Relaxed structures from a DFT study of C in place of N at the 180° domain wall on (10-10) in wurtzite AlN

They can include metastable forms and reference structures, such as a clean host or a free molecule. Learned potentials proposed many of the starting structures, and made any amorphous part.

The defect with the wall at one place (Al216CN215, charge -1), relaxed in r2SCAN+rVV10:
432
Lattice="14.9181 0 0 0 12.4148 0 -0.0006 1.5534 24.2525" pbc="T T T"
N 2.722 2.243 0.943
Al 4.642 2.243 0.95
N 7.694 2.243 0.941
Al 9.614 2.243 0.947
N 12.666 2.243 0.941
Al 14.586 2.243 0.949
N 2.722 5.346 0.943
Al 4.642 5.346 0.95
N 7.693 5.346 0.941
Al 9.613 5.346 0.947
N 12.666 5.346 0.941
Al 14.586 5.346 0.949
N 2.722 8.45 0.943
Al 4.642 8.45 0.949
N 7.693 8.45 0.941
Al 9.613 8.45 0.947
N 12.666 8.45 0.94
Al 14.586 8.45 0.948
N 2.722 11.554 0.943
Al 4.641 11.554 0.95
N 7.694 11.554 0.941
Al 9.614 11.554 0.947
N 12.666 11.554 0.941
Al 14.586 11.554 0.949
N 0.251 0.691 1.816
Al 2.139 0.691 1.807
N 5.224 0.691 1.818
Al 7.112 0.691 1.806
N 10.196 0.691 1.815
Al 12.084 0.691 1.805
N 0.251 3.794 1.815
Al 2.139 3.794 1.807
N 5.224 3.794 1.817
Al 7.112 3.794 1.806
N 10.196 3.795 1.815
Al 12.084 3.794 1.804
N 0.252 6.898 1.813
Al 2.14 6.898 1.806
N 5.224 6.898 1.817
Al 7.112 6.898 1.805
N 10.195 6.898 1.814
Al 12.084 6.899 1.803
N 0.251 10.002 1.815
Al 2.139 10.002 1.807
N 5.224 10.002 1.817
Al 7.112 10.002 1.806
N 10.196 10.002 1.814
Al 12.084 10.002 1.804
N 2.729 0.691 3.604
Al 4.624 0.691 3.613
N 7.701 0.691 3.603
Al 9.597 0.691 3.61
N 12.674 0.691 3.601
Al 14.57 0.691 3.612
N 2.729 3.794 3.604
Al 4.624 3.794 3.613
N 7.701 3.794 3.603
Al 9.596 3.794 3.61
N 12.674 3.795 3.601
Al 14.57 3.794 3.611
N 2.729 6.899 3.603
Al 4.624 6.899 3.612
N 7.7 6.899 3.603
Al 9.595 6.899 3.609
N 12.674 6.899 3.598
Al 14.569 6.899 3.607
N 2.729 10.003 3.604
Al 4.624 10.003 3.613
N 7.701 10.002 3.603
Al 9.596 10.002 3.61
N 12.674 10.002 3.601
Al 14.57 10.003 3.61
N 0.242 2.243 4.498
Al 2.141 2.243 4.502
N 5.215 2.243 4.501
Al 7.113 2.243 4.501
N 10.187 2.243 4.497
Al 12.087 2.243 4.498
N 0.243 5.348 4.493
Al 2.142 5.347 4.5
N 5.215 5.347 4.5
Al 7.113 5.346 4.499
N 10.186 5.347 4.496
Al 12.086 5.348 4.495
N 0.243 8.449 4.493
N 10.186 8.45 4.496
Al 12.086 8.45 4.495
Al 2.142 8.45 4.5
N 5.215 8.45 4.5
Al 7.113 8.451 4.499
N 0.242 11.554 4.498
Al 2.141 11.555 4.502
N 5.215 11.554 4.501
Al 7.113 11.554 4.5
N 10.187 11.554 4.497
Al 12.087 11.554 4.498
N 2.727 2.242 6.292
Al 4.624 2.242 6.298
N 7.701 2.243 6.29
Al 9.598 2.243 6.293
N 12.673 2.244 6.287
Al 14.572 2.243 6.296
N 2.729 5.347 6.29
Al 4.625 5.346 6.297
N 7.699 5.347 6.29
Al 9.597 5.347 6.292
N 12.672 5.349 6.282
Al 14.57 5.349 6.287
N 12.672 8.448 6.282
Al 14.57 8.449 6.287
N 2.729 8.45 6.29
Al 4.625 8.451 6.297
N 7.699 8.45 6.29
Al 9.597 8.45 6.292
N 2.728 11.555 6.292
Al 4.624 11.555 6.298
N 7.701 11.555 6.29
Al 9.598 11.555 6.293
N 12.673 11.553 6.287
Al 14.572 11.555 6.296
N 0.239 0.691 7.186
Al 2.136 0.691 7.196
N 5.214 0.691 7.189
Al 7.111 0.691 7.191
N 10.188 0.691 7.181
Al 12.088 0.691 7.188
N 0.242 3.802 7.174
Al 2.139 3.795 7.191
N 5.215 3.795 7.188
Al 7.112 3.795 7.189
N 10.185 3.797 7.181
Al 12.083 3.798 7.181
N 0.241 6.899 7.179
Al 2.139 6.899 7.188
N 5.214 6.899 7.188
Al 7.111 6.899 7.188
N 10.185 6.899 7.184
Al 12.084 6.899 7.183
N 0.242 9.996 7.174
Al 2.139 10.002 7.191
N 5.215 10.003 7.188
Al 7.112 10.003 7.189
N 10.185 10.001 7.181
Al 12.083 10 7.181
N 2.729 0.691 8.982
Al 4.628 0.691 8.991
N 7.703 0.692 8.976
Al 9.601 0.692 8.979
N 12.67 0.691 8.975
Al 14.574 0.691 8.997
N 2.731 3.796 8.978
Al 4.628 3.792 8.988
N 7.701 3.797 8.978
Al 9.599 3.796 8.98
N 12.668 3.804 8.964
Al 14.569 3.803 8.97
N 2.728 6.899 8.977
Al 4.626 6.899 8.985
N 7.701 6.899 8.977
Al 9.599 6.899 8.982
N 12.671 6.899 8.97
Al 14.571 6.899 8.976
N 2.731 10.002 8.978
Al 4.628 10.006 8.988
N 7.701 10.001 8.978
Al 9.599 10.002 8.98
N 12.668 9.994 8.964
Al 14.569 9.995 8.97
N 0.239 2.267 9.845
N 0.239 11.531 9.845
Al 2.128 2.244 9.882
N 5.225 2.243 9.877
Al 7.119 2.242 9.877
N 10.181 2.245 9.863
Al 12.076 2.25 9.862
Al 2.136 5.345 9.872
N 5.216 5.347 9.875
Al 7.11 5.347 9.871
N 10.185 5.348 9.873
Al 12.081 5.348 9.867
N 0.24 5.353 9.867
N 0.24 8.445 9.867
N 10.185 8.449 9.873
Al 12.081 8.45 9.867
Al 2.136 8.452 9.872
N 5.216 8.45 9.875
Al 7.11 8.451 9.871
Al 12.076 11.548 9.862
Al 2.128 11.554 9.882
N 5.225 11.555 9.877
Al 7.119 11.556 9.877
N 10.181 11.552 9.863
N 12.649 2.288 11.634
N 12.649 11.51 11.634
N 2.75 2.248 11.663
Al 4.622 2.24 11.68
N 7.73 2.241 11.666
Al 9.63 2.233 11.68
Al 14.554 2.264 11.666
N 2.74 5.347 11.664
Al 4.625 5.343 11.678
N 7.709 5.349 11.662
Al 9.596 5.348 11.676
N 12.675 5.358 11.658
Al 14.565 5.357 11.67
N 7.709 8.449 11.662
N 12.675 8.44 11.658
Al 14.565 8.441 11.67
N 2.74 8.451 11.664
Al 4.625 8.455 11.678
Al 9.596 8.45 11.676
Al 14.554 11.533 11.666
N 2.749 11.55 11.663
Al 4.622 11.559 11.68
N 7.731 11.557 11.666
Al 9.63 11.565 11.68
N 0.229 3.832 12.535
Al 2.142 3.789 12.528
N 5.22 3.795 12.538
Al 7.139 3.791 12.533
N 10.171 3.804 12.545
Al 12.092 3.806 12.529
N 0.234 6.899 12.537
Al 2.152 6.899 12.53
N 5.208 6.899 12.539
Al 7.126 6.899 12.532
N 10.174 6.899 12.542
Al 12.094 6.899 12.532
N 0.229 9.966 12.535
Al 2.142 10.01 12.529
N 5.22 10.003 12.538
Al 7.139 10.008 12.533
N 10.171 9.994 12.545
Al 12.092 9.992 12.529
Al 2.076 13.106 12.534
N 5.225 13.106 12.536
Al 7.138 13.107 12.535
N 10.233 13.107 12.533
Al 12.242 13.106 12.544
C 0.132 13.106 12.561
Al 0.33 3.785 14.412
N 2.254 3.793 14.412
Al 5.311 3.795 14.415
N 7.232 3.796 14.414
Al 10.281 3.793 14.419
N 12.2 3.796 14.413
Al 0.334 6.899 14.414
N 2.256 6.899 14.411
Al 5.305 6.899 14.416
N 7.228 6.899 14.413
Al 10.28 6.899 14.419
N 12.198 6.899 14.412
Al 0.33 10.014 14.412
N 2.254 10.005 14.412
Al 5.311 10.004 14.415
N 7.232 10.003 14.414
Al 10.282 10.005 14.419
N 12.2 10.003 14.413
Al 0.323 13.106 14.438
N 2.28 13.107 14.438
Al 5.298 13.107 14.414
N 7.225 13.107 14.416
Al 10.307 13.107 14.401
N 12.206 13.107 14.438
Al 2.837 2.241 15.277
N 4.732 2.249 15.291
Al 7.813 2.24 15.273
N 9.7 2.24 15.285
Al 12.795 2.245 15.283
N 14.674 2.261 15.333
Al 2.833 5.344 15.27
N 4.725 5.347 15.287
Al 7.811 5.347 15.274
N 9.698 5.348 15.29
Al 12.786 5.346 15.273
N 14.672 5.348 15.289
N 14.672 8.45 15.289
Al 2.833 8.455 15.27
N 4.725 8.451 15.287
Al 7.811 8.452 15.274
N 9.698 8.451 15.29
Al 12.786 8.453 15.273
N 4.731 11.549 15.291
N 14.674 11.537 15.333
Al 2.837 11.558 15.277
Al 7.813 11.558 15.273
N 9.7 11.559 15.285
Al 12.795 11.554 15.283
Al 0.358 2.249 17.098
N 2.254 2.248 17.09
Al 5.325 2.245 17.079
N 7.222 2.244 17.077
Al 10.298 2.242 17.076
N 12.19 2.246 17.086
Al 0.352 5.346 17.079
N 2.248 5.348 17.077
Al 5.323 5.348 17.078
N 7.219 5.348 17.076
Al 10.299 5.347 17.08
N 12.194 5.348 17.077
Al 0.352 8.453 17.079
N 2.248 8.451 17.077
Al 5.323 8.451 17.078
N 7.219 8.451 17.076
Al 10.299 8.452 17.08
N 12.194 8.451 17.078
Al 0.358 11.55 17.098
N 2.254 11.551 17.09
Al 5.325 11.554 17.079
N 7.222 11.555 17.077
Al 10.298 11.557 17.076
N 12.19 11.553 17.086
Al 2.837 3.798 17.971
N 4.736 3.798 17.975
Al 7.808 3.796 17.966
N 9.706 3.796 17.973
Al 12.783 3.796 17.97
N 14.68 3.803 17.988
Al 2.834 6.899 17.966
N 4.734 6.899 17.973
Al 7.808 6.899 17.966
N 9.706 6.899 17.973
Al 12.783 6.899 17.966
N 14.681 6.899 17.975
Al 2.837 10.001 17.971
N 4.736 10.001 17.975
Al 7.808 10.003 17.966
N 9.706 10.003 17.973
Al 12.783 10.003 17.97
N 14.68 9.996 17.988
Al 2.838 13.107 17.97
N 4.738 13.107 17.975
Al 7.808 13.107 17.967
N 9.705 13.107 17.974
Al 12.783 13.107 17.969
N 14.682 13.107 17.988
Al 0.35 3.799 19.772
N 2.249 3.798 19.77
Al 5.322 3.796 19.765
N 7.221 3.796 19.765
Al 10.294 3.796 19.764
N 12.192 3.797 19.768
Al 0.349 6.899 19.765
N 2.248 6.9 19.765
Al 5.321 6.9 19.764
N 7.22 6.9 19.764
Al 10.294 6.9 19.764
N 12.193 6.9 19.765
Al 0.35 10 19.772
N 2.249 10.001 19.77
Al 5.322 10.003 19.765
N 7.221 10.003 19.765
Al 10.294 10.004 19.764
N 12.192 10.002 19.768
Al 0.35 13.107 19.772
N 2.25 13.107 19.77
Al 5.322 13.107 19.765
N 7.22 13.107 19.765
Al 10.294 13.107 19.764
N 12.193 13.107 19.768
Al 2.839 2.245 20.654
N 4.735 2.244 20.662
Al 7.811 2.244 20.652
N 9.706 2.244 20.661
Al 12.784 2.244 20.653
N 14.68 2.245 20.667
Al 2.839 5.349 20.654
N 4.735 5.348 20.662
Al 7.811 5.348 20.651
N 9.706 5.348 20.66
Al 12.784 5.348 20.653
N 14.679 5.35 20.666
N 14.679 8.449 20.666
Al 2.839 8.45 20.654
N 4.735 8.451 20.662
Al 7.811 8.451 20.651
N 9.706 8.451 20.66
Al 12.784 8.451 20.653
Al 2.839 11.555 20.654
N 4.735 11.555 20.662
Al 7.811 11.555 20.652
N 9.706 11.555 20.661
Al 12.784 11.555 20.653
N 14.68 11.554 20.666
N 7.212 2.244 22.448
N 12.184 2.244 22.449
N 7.212 5.348 22.448
N 12.184 5.348 22.449
N 7.212 8.451 22.448
N 12.184 8.451 22.449
N 7.212 11.555 22.448
N 12.184 11.555 22.449
Al 0.352 2.245 22.461
N 2.24 2.245 22.451
Al 5.324 2.244 22.459
Al 10.296 2.244 22.457
Al 0.352 5.349 22.461
N 2.24 5.348 22.451
Al 5.324 5.348 22.459
Al 10.296 5.348 22.457
Al 0.352 8.45 22.461
N 2.24 8.451 22.451
Al 5.324 8.451 22.459
Al 10.296 8.452 22.457
Al 0.352 11.555 22.461
N 2.24 11.555 22.451
Al 5.324 11.555 22.459
Al 10.296 11.555 22.457
Al 2.822 3.796 23.317
N 4.742 3.796 23.324
Al 7.794 3.796 23.315
N 9.714 3.796 23.322
Al 12.767 3.796 23.316
N 14.687 3.797 23.325
Al 2.822 6.9 23.318
N 4.743 6.9 23.324
Al 7.794 6.9 23.315
N 9.713 6.9 23.322
Al 12.767 6.9 23.316
N 14.687 6.899 23.325
Al 2.822 10.003 23.317
N 4.742 10.003 23.324
Al 7.794 10.004 23.315
N 9.714 10.003 23.322
Al 12.767 10.003 23.315
N 14.687 10.003 23.324
Al 2.822 13.107 23.317
N 4.742 13.107 23.324
Al 7.794 13.107 23.315
N 9.714 13.107 23.322
Al 12.767 13.107 23.315
N 14.687 13.107 23.325

The defect with the wall at one place (Al216CN215, charge -1), relaxed in r2SCAN+rVV10:
432
Lattice="14.9181 0 0 0 12.4148 0 -0.0006 1.5534 24.2525" pbc="T T T"
N 2.722 2.243 0.942
Al 4.641 2.243 0.949
N 7.693 2.243 0.942
Al 9.613 2.243 0.948
N 12.666 2.243 0.942
Al 14.587 2.243 0.949
N 2.722 5.346 0.942
Al 4.641 5.346 0.949
N 7.693 5.346 0.942
Al 9.613 5.346 0.948
N 12.666 5.346 0.942
Al 14.587 5.346 0.949
N 2.722 8.45 0.942
Al 4.641 8.45 0.949
N 7.693 8.45 0.941
Al 9.613 8.45 0.947
N 12.666 8.45 0.941
Al 14.587 8.45 0.948
N 2.722 11.554 0.942
Al 4.641 11.554 0.949
N 7.693 11.554 0.942
Al 9.613 11.554 0.948
N 12.666 11.554 0.942
Al 14.587 11.554 0.949
N 0.252 0.691 1.816
Al 2.14 0.691 1.807
N 5.224 0.691 1.817
Al 7.112 0.691 1.806
N 10.196 0.691 1.815
Al 12.085 0.691 1.806
N 0.252 3.794 1.815
Al 2.14 3.794 1.807
N 5.224 3.794 1.817
Al 7.112 3.794 1.806
N 10.196 3.794 1.815
Al 12.085 3.794 1.805
N 0.252 6.898 1.813
Al 2.14 6.898 1.806
N 5.224 6.898 1.816
Al 7.112 6.898 1.806
N 10.196 6.898 1.814
Al 12.084 6.898 1.804
N 0.252 10.002 1.815
Al 2.14 10.002 1.806
N 5.224 10.002 1.816
Al 7.112 10.002 1.806
N 10.196 10.002 1.815
Al 12.085 10.002 1.805
N 2.73 0.691 3.604
Al 4.625 0.691 3.613
N 7.702 0.691 3.603
Al 9.598 0.691 3.611
N 12.675 0.691 3.602
Al 14.571 0.691 3.612
N 2.73 3.794 3.604
Al 4.625 3.794 3.612
N 7.702 3.794 3.603
Al 9.597 3.794 3.61
N 12.675 3.795 3.602
Al 14.571 3.794 3.611
N 2.73 6.898 3.603
Al 4.625 6.898 3.612
N 7.702 6.898 3.603
Al 9.597 6.898 3.609
N 12.675 6.898 3.599
Al 14.571 6.898 3.607
N 2.73 10.003 3.604
Al 4.625 10.002 3.612
N 7.702 10.002 3.603
Al 9.598 10.002 3.61
N 12.675 10.002 3.601
Al 14.571 10.003 3.61
N 0.244 2.243 4.498
Al 2.142 2.242 4.502
N 5.216 2.243 4.501
Al 7.115 2.243 4.501
N 10.189 2.243 4.497
Al 12.089 2.243 4.499
N 0.244 5.348 4.494
Al 2.143 5.347 4.5
N 5.217 5.347 4.5
Al 7.115 5.347 4.5
N 10.188 5.347 4.497
Al 12.088 5.347 4.496
N 0.244 8.449 4.493
N 10.188 8.45 4.497
Al 12.088 8.45 4.496
Al 2.143 8.45 4.5
N 5.216 8.45 4.5
Al 7.115 8.45 4.5
N 0.244 11.554 4.498
Al 2.143 11.554 4.502
N 5.216 11.554 4.501
Al 7.115 11.554 4.501
N 10.189 11.554 4.497
Al 12.089 11.554 4.499
N 2.73 2.243 6.292
Al 4.627 2.242 6.298
N 7.704 2.243 6.29
Al 9.601 2.243 6.293
N 12.676 2.244 6.288
Al 14.575 2.243 6.297
N 2.731 5.347 6.29
Al 4.627 5.346 6.296
N 7.702 5.347 6.29
Al 9.6 5.347 6.292
N 12.674 5.349 6.284
Al 14.573 5.348 6.288
N 2.731 8.45 6.289
N 12.674 8.448 6.284
Al 14.573 8.449 6.288
Al 4.627 8.451 6.296
N 7.702 8.45 6.29
Al 9.6 8.45 6.292
N 2.73 11.555 6.292
Al 4.627 11.555 6.298
N 7.703 11.554 6.29
Al 9.601 11.555 6.293
N 12.676 11.553 6.288
Al 14.575 11.554 6.297
N 0.242 0.691 7.186
Al 2.14 0.691 7.197
N 5.217 0.691 7.188
Al 7.114 0.691 7.191
N 10.192 0.691 7.182
Al 12.092 0.691 7.19
N 0.244 3.802 7.175
Al 2.142 3.795 7.191
N 5.218 3.795 7.187
Al 7.115 3.795 7.19
N 10.188 3.796 7.182
Al 12.087 3.797 7.184
N 0.244 6.899 7.18
Al 2.142 6.899 7.189
N 5.217 6.899 7.188
Al 7.114 6.899 7.189
N 10.188 6.899 7.184
Al 12.087 6.899 7.185
N 0.244 9.996 7.175
Al 2.141 10.002 7.191
N 5.218 10.002 7.187
Al 7.115 10.003 7.19
N 10.188 10.001 7.182
Al 12.087 10 7.184
N 2.733 0.691 8.982
Al 4.63 0.691 8.988
N 7.709 0.691 8.976
Al 9.605 0.691 8.978
N 12.675 0.691 8.977
Al 14.579 0.691 8.996
N 2.735 3.796 8.977
Al 4.63 3.792 8.985
N 7.706 3.798 8.977
Al 9.602 3.796 8.979
N 12.672 3.803 8.967
Al 14.572 3.802 8.971
N 2.732 6.899 8.978
Al 4.628 6.899 8.984
N 7.704 6.899 8.977
Al 9.601 6.899 8.981
N 12.674 6.899 8.972
Al 14.573 6.899 8.976
N 2.734 10.001 8.977
Al 4.63 10.005 8.985
N 7.706 10 8.977
Al 9.602 10.002 8.979
N 12.672 9.995 8.967
Al 14.572 9.996 8.971
N 0.243 2.267 9.846
N 0.243 11.531 9.846
Al 2.136 2.244 9.887
N 5.232 2.243 9.873
Al 7.126 2.243 9.878
N 10.186 2.245 9.866
Al 12.085 2.249 9.87
Al 2.142 5.345 9.877
N 5.22 5.347 9.876
Al 7.115 5.347 9.876
N 10.188 5.348 9.873
Al 12.087 5.348 9.873
N 0.243 5.353 9.868
N 0.243 8.444 9.867
N 10.188 8.449 9.873
Al 12.087 8.45 9.873
Al 2.142 8.452 9.877
N 5.22 8.45 9.876
Al 7.115 8.451 9.876
Al 12.085 11.549 9.87
Al 2.136 11.554 9.888
N 5.232 11.554 9.873
Al 7.126 11.555 9.878
N 10.186 11.553 9.866
N 12.645 2.274 11.648
N 12.645 11.523 11.648
Al 4.641 2.243 11.671
N 7.72 2.244 11.668
Al 9.627 2.239 11.673
Al 14.568 2.247 11.667
N 2.765 2.255 11.661
N 2.734 5.348 11.667
Al 4.63 5.344 11.672
N 7.705 5.349 11.666
Al 9.603 5.348 11.67
N 12.671 5.355 11.663
Al 14.573 5.353 11.666
N 2.734 8.45 11.667
N 7.705 8.448 11.666
Al 9.603 8.45 11.67
N 12.671 8.443 11.663
Al 14.573 8.444 11.666
Al 4.63 8.454 11.672
N 2.765 11.542 11.661
Al 14.568 11.55 11.667
Al 4.641 11.555 11.671
N 7.72 11.554 11.668
Al 9.627 11.559 11.673
N 0.242 3.828 12.558
Al 2.132 3.785 12.553
N 5.231 3.798 12.567
Al 7.122 3.794 12.559
N 10.185 3.803 12.568
Al 12.081 3.801 12.555
N 0.243 6.899 12.562
Al 2.137 6.899 12.556
N 5.218 6.899 12.565
Al 7.112 6.899 12.558
N 10.187 6.899 12.566
Al 12.084 6.899 12.557
N 0.242 9.97 12.558
Al 2.132 10.012 12.553
N 5.231 10 12.567
Al 7.122 10.004 12.559
N 10.185 9.995 12.568
Al 12.081 9.997 12.555
C 0.212 13.106 12.567
Al 2.116 13.106 12.559
N 5.238 13.106 12.566
Al 7.129 13.106 12.56
N 10.22 13.106 12.565
Al 12.157 13.106 12.558
N 2.736 3.791 14.354
Al 4.625 3.79 14.361
N 7.715 3.799 14.355
Al 9.601 3.798 14.365
N 12.679 3.796 14.353
Al 14.573 3.784 14.355
N 2.734 6.899 14.354
Al 4.622 6.899 14.362
N 7.711 6.899 14.354
Al 9.6 6.899 14.364
N 12.682 6.899 14.353
Al 14.573 6.899 14.359
N 2.736 10.007 14.354
Al 4.625 10.008 14.361
N 7.715 9.999 14.355
Al 9.601 10 14.366
N 12.679 10.002 14.353
Al 14.573 10.014 14.355
N 2.767 13.106 14.372
Al 4.635 13.106 14.364
N 7.729 13.106 14.354
Al 9.623 13.106 14.358
N 12.65 13.106 14.39
Al 14.56 13.106 14.369
Al 2.138 2.233 15.216
N 5.225 2.246 15.227
Al 7.14 2.243 15.22
Al 12.097 2.246 15.228
N 10.173 2.251 15.238
N 0.229 5.347 15.229
Al 2.148 5.342 15.216
N 5.206 5.347 15.227
Al 7.125 5.347 15.219
Al 12.104 5.346 15.22
N 10.182 5.35 15.232
N 10.182 8.448 15.232
N 0.229 8.451 15.229
Al 2.148 8.456 15.216
N 5.206 8.451 15.227
Al 7.125 8.451 15.219
Al 12.104 8.452 15.22
N 10.173 11.547 15.238
Al 2.138 11.565 15.217
N 5.225 11.552 15.227
Al 7.14 11.555 15.22
Al 12.097 11.552 15.228
N 0.221 2.256 15.267
N 0.221 11.542 15.267
Al 0.335 2.247 17.12
N 2.257 2.244 17.108
Al 5.309 2.244 17.101
N 7.231 2.244 17.104
Al 10.276 2.245 17.11
N 12.194 2.247 17.113
Al 0.332 5.345 17.103
N 2.253 5.347 17.1
Al 5.304 5.347 17.103
N 7.225 5.348 17.101
Al 10.281 5.348 17.106
N 12.2 5.348 17.104
Al 0.332 8.453 17.103
N 2.253 8.452 17.1
Al 5.304 8.451 17.103
N 7.225 8.45 17.101
Al 10.281 8.45 17.106
N 12.2 8.451 17.104
Al 0.335 11.552 17.12
N 2.257 11.555 17.108
Al 5.309 11.555 17.101
N 7.231 11.555 17.104
Al 10.276 11.553 17.11
N 12.194 11.551 17.113
Al 2.836 3.794 17.96
N 4.725 3.796 17.976
Al 7.808 3.797 17.962
N 9.695 3.799 17.98
Al 12.782 3.796 17.966
N 14.668 3.801 17.989
Al 2.833 6.899 17.958
N 4.722 6.899 17.975
Al 7.808 6.899 17.96
N 9.696 6.899 17.978
Al 12.783 6.899 17.963
N 14.67 6.899 17.978
Al 2.836 10.004 17.96
N 4.725 10.003 17.976
Al 7.808 10.002 17.962
N 9.695 9.999 17.98
Al 12.782 10.002 17.966
N 14.668 9.998 17.989
Al 2.839 13.107 17.96
N 4.729 13.107 17.975
Al 7.809 13.107 17.963
N 9.696 13.107 17.981
Al 12.781 13.107 17.963
N 14.668 13.107 17.99
Al 0.35 3.798 19.775
N 2.247 3.797 19.767
Al 5.321 3.796 19.768
N 7.217 3.796 19.765
Al 10.294 3.797 19.771
N 12.189 3.797 19.769
Al 0.349 6.899 19.769
N 2.245 6.899 19.764
Al 5.32 6.899 19.768
N 7.217 6.899 19.764
Al 10.294 6.899 19.77
N 12.19 6.899 19.766
Al 0.35 10.001 19.775
N 2.246 10.002 19.767
Al 5.321 10.003 19.768
N 7.217 10.003 19.765
Al 10.294 10.002 19.771
N 12.189 10.002 19.77
Al 0.35 13.107 19.775
N 2.247 13.107 19.767
Al 5.321 13.107 19.768
N 7.218 13.107 19.766
Al 10.294 13.107 19.771
N 12.19 13.107 19.769
Al 2.835 2.244 20.651
N 4.732 2.244 20.661
Al 7.807 2.244 20.651
N 9.703 2.244 20.662
Al 12.781 2.244 20.652
N 14.678 2.245 20.666
Al 2.835 5.348 20.651
N 4.732 5.348 20.661
Al 7.807 5.348 20.651
N 9.703 5.348 20.662
Al 12.781 5.348 20.653
N 14.677 5.35 20.665
N 14.677 8.449 20.665
Al 2.835 8.451 20.651
N 4.732 8.451 20.661
Al 7.807 8.451 20.651
N 9.703 8.45 20.662
Al 12.781 8.451 20.653
Al 2.835 11.555 20.651
N 4.732 11.555 20.661
Al 7.807 11.555 20.651
N 9.703 11.554 20.662
Al 12.781 11.555 20.652
N 14.678 11.554 20.666
N 2.239 2.244 22.45
N 7.21 2.244 22.449
N 2.238 5.348 22.449
N 7.21 5.348 22.448
N 2.239 8.451 22.449
N 7.21 8.451 22.448
N 2.239 11.555 22.45
N 7.21 11.555 22.449
Al 0.351 2.244 22.461
Al 5.322 2.244 22.458
Al 10.295 2.244 22.459
N 12.183 2.244 22.45
Al 0.35 5.348 22.461
Al 5.322 5.348 22.458
Al 10.295 5.348 22.459
N 12.182 5.348 22.45
Al 0.35 8.451 22.461
Al 5.322 8.451 22.458
Al 10.295 8.451 22.459
N 12.182 8.451 22.45
Al 0.351 11.555 22.461
Al 5.322 11.555 22.458
Al 10.295 11.555 22.459
N 12.183 11.555 22.45
Al 2.821 3.796 23.316
N 4.741 3.796 23.323
Al 7.792 3.796 23.315
N 9.712 3.796 23.323
Al 12.766 3.796 23.316
N 14.686 3.796 23.324
Al 2.821 6.9 23.316
N 4.741 6.9 23.323
Al 7.792 6.9 23.315
N 9.712 6.899 23.323
Al 12.766 6.899 23.316
N 14.686 6.899 23.324
Al 2.821 10.003 23.316
N 4.741 10.003 23.323
Al 7.792 10.003 23.315
N 9.712 10.003 23.323
Al 12.766 10.003 23.315
N 14.686 10.003 23.323
Al 2.821 13.107 23.316
N 4.741 13.107 23.323
Al 7.792 13.107 23.315
N 9.712 13.107 23.323
Al 12.766 13.107 23.316
N 14.686 13.107 23.324
